Relaxed surfaces of MgTiO3 (R-3)

Miller indices refer to the conventional cell with roughly a = 5.1 Å, c = 13.9 Å. A slab's termination, or an adsorbate's site, needn't be the most stable one. Unless it was free, the lattice is the bulk crystal's, which may come from another functional.

A (01-15) slab (10 Mg, 30 O and 10 Ti atoms), relaxed in r2SCAN:
50
Lattice="5.0537 0 0 2.5268 8.6378 0 0 0 26.0346" pbc="T T F"
O 7.272 8.409 7.271
O 5.873 3.068 7.567
Mg 5.157 4.845 7.858
Ti 4.979 1.508 7.991
O 4.208 6.551 8.236
O 3.367 2.034 8.497
O 6.693 5.655 8.747
Ti 2.612 7.332 8.687
Mg 2.447 3.764 9.001
O 0.733 0.601 9.388
O 4.341 4.396 9.676
O 6.071 7.939 10.014
Mg 2.555 1.079 10.069
Ti 5.055 6.399 10.113
O 1.643 2.986 10.637
O 3.414 6.955 10.706
Ti 5.023 3.586 11.214
Mg 5.07 0.18 11.297
O 4.065 1.984 11.289
O 5.752 5.492 11.61
O 1.845 0.734 12.042
Mg 2.528 6.045 12.339
O 3.503 4.26 12.448
Ti 2.508 2.67 12.511
O 6.738 7.919 12.92
O 5.897 3.253 13.115
Ti 5.073 8.501 13.523
O 4.077 6.912 13.586
Mg 5.053 5.126 13.695
O 3.209 1.799 13.992
O 1.828 5.679 14.425
O 0.989 0.549 14.745
Mg 5.038 2.353 14.737
Ti 2.558 7.585 14.821
O 4.166 4.217 15.329
O 5.937 8.185 15.398
Ti 2.526 4.772 15.922
Mg 2.498 1.454 15.966
O 1.509 3.232 16.02
O 3.24 6.775 16.358
O 4.321 1.932 16.647
Mg 5.133 7.407 17.033
Ti 4.968 3.84 17.348
O 5.941 5.517 17.288
O 1.687 0.499 17.537
O 3.373 4.62 17.799
Ti 5.128 1.025 18.044
Mg 2.424 6.326 18.176
O 6.761 8.104 18.467
O 5.362 2.762 18.763

A (3-2-12) slab (14 Mg, 42 O and 14 Ti atoms), relaxed in r2SCAN:
70
Lattice="7.4469 0 0 2.8418 8.5393 0 0 0 26.4745" pbc="T T F"
O 5.974 6.441 7.463
O 1.459 3.376 8.134
O 3.971 4.875 8.082
Ti 4.345 6.854 8.188
Mg 7.68 6.992 8.227
O 9.695 6.809 8.414
O 1.652 0.082 8.632
Ti 2.261 4.777 8.753
Mg 5.899 4.783 8.775
O 6.453 1.328 9.029
Mg 0.936 1.899 9.312
O 7.704 5.388 9.453
O 7.29 8.308 9.604
Ti 4.935 1.747 9.9
O 4.971 6.492 9.924
Mg 9.478 8.093 10.139
O 5.267 3.554 10.197
O 2.954 1.741 10.319
Ti 5.552 8.359 10.351
O 2.545 4.647 10.6
O 0.835 0.207 11.111
O 7.909 3.096 11.164
Mg 4.376 5.154 11.325
Ti 8.143 5.228 11.257
O 5.593 1.338 11.56
O 8.712 6.921 11.703
Mg 2.428 2.958 11.894
Ti 6.303 3.1 12.019
O 6.419 5.083 12.064
O 5.961 8.025 12.176
O 4.27 3.534 12.677
O 3.903 6.459 12.817
Ti 1.223 0.001 12.887
Mg 7.833 8.484 12.891
O 1.597 4.649 13.067
O 1.833 1.687 13.408
Ti 2.206 6.335 13.587
Mg 5.886 6.391 13.583
O 9.815 8.416 13.658
O 6.607 2.802 13.798
O 7.757 6.85 14.298
O 4.457 1.253 14.41
Ti 4.573 3.236 14.455
Mg 8.449 3.377 14.58
O 5.006 7.954 14.771
O 5.284 4.998 14.914
Mg 6.5 1.182 15.149
Ti 2.733 1.107 15.218
O 2.968 3.239 15.311
O 2.594 6.128 15.364
O 0.884 1.688 15.875
Ti 8.166 6.516 16.123
O 7.923 4.595 16.155
O 5.609 2.781 16.277
Mg 4.241 6.782 16.336
Ti 5.941 4.589 16.575
O 8.748 8.384 16.55
O 6.428 6.567 16.871
O 3.172 0.948 17.021
Mg 2.494 4.437 17.162
O 4.424 5.008 17.446
Ti 1.169 1.559 17.721
Mg 4.978 1.553 17.699
O 9.225 6.254 17.843
O 4.023 8.066 18.061
Mg 6.038 7.883 18.247
O 1.97 2.96 18.341
Ti 9.374 8.021 18.287
O 6.905 1.461 18.392
O 7.744 8.434 19.012

A (4-1-32) slab (18 Mg, 54 O and 18 Ti atoms), relaxed in r2SCAN:
90
Lattice="5.4696 0 0 1.6004 15.6462 0 0 0 27.2898" pbc="T T F"
O 1.127 8.305 7.417
Mg 5.042 9.206 8.163
O 4.344 12.774 8.525
O 2.49 5.97 8.625
Ti 2.32 7.818 8.586
O 3.106 9.744 8.701
O 4.403 7.601 9.148
O 3.916 3.926 9.157
Mg 2.799 13.709 9.281
Ti 4.27 5.706 9.479
O 5.82 10.423 9.504
Ti 5.55 12.306 9.681
O 0.718 1.761 9.762
Mg 1.983 4.328 9.784
O 6.304 14.193 9.795
Ti 2.256 10.23 10.22
O 1.619 8.198 10.255
O 2.158 12.103 10.301
Mg 4.5 2.572 10.414
O 5.906 5.453 10.464
O 3.538 14.88 10.661
Mg 5.199 8.715 10.911
Ti 1.733 1.122 11.021
O 3.392 5.696 11.134
O 2.306 3.051 11.339
O 4.822 12.619 11.328
Ti 5.449 14.665 11.341
O 3.752 0.919 11.393
O 3.635 9.864 11.51
Mg 1.77 6.755 11.67
Mg 2.915 13.198 12.012
O 1.068 10.003 12.068
O 5.015 3.458 12.162
Ti 4.873 5.314 12.293
O 5.324 7.302 12.384
O 6.773 14.298 12.617
O 0.928 1.28 12.672
Mg 4.938 11.08 12.699
Ti 1.481 3.3 12.984
O 1.299 5.162 13.043
O 2.621 7.78 13.231
Ti 2.479 9.617 13.179
O 4.211 14.443 13.171
Mg 4.427 1.837 13.263
O 3.01 11.696 13.367
O 4.06 5.583 13.923
Mg 2.643 15.441 14.026
O 2.859 2.835 14.118
Ti 4.591 7.661 14.11
O 4.449 9.499 14.059
O 5.771 12.116 14.247
Ti 5.589 13.978 14.306
O 4.542 0.353 14.618
Mg 2.132 6.199 14.591
O 5.767 2.981 14.673
O 1.746 9.976 14.906
Ti 2.197 11.965 14.997
O 2.055 13.821 15.128
O 6.002 7.276 15.221
Mg 4.155 4.081 15.278
Mg 5.3 10.523 15.619
O 3.435 7.415 15.78
O 1.718 0.714 15.897
Ti 1.621 2.614 15.949
O 2.248 4.659 15.961
O 4.764 14.227 15.951
O 3.678 11.583 16.155
Ti 3.737 0.511 16.269
Mg 1.871 8.564 16.378
O 3.532 2.398 16.628
O 6.634 11.826 16.826
Mg 2.57 14.706 16.876
O 4.912 5.175 16.989
O 5.451 9.081 17.034
Ti 4.814 7.049 17.069
O 0.766 3.085 17.494
Mg 5.087 12.951 17.506
O 6.352 15.517 17.528
Ti 1.52 4.973 17.609
O 1.25 6.856 17.786
Ti 2.8 11.572 17.811
Mg 4.271 3.57 18.009
O 2.667 9.678 18.142
O 3.154 13.353 18.133
O 3.965 7.534 18.589
Ti 4.75 9.461 18.704
O 4.58 11.308 18.665
O 2.726 4.504 18.764
Mg 2.028 8.073 19.126
O 5.943 8.973 19.872
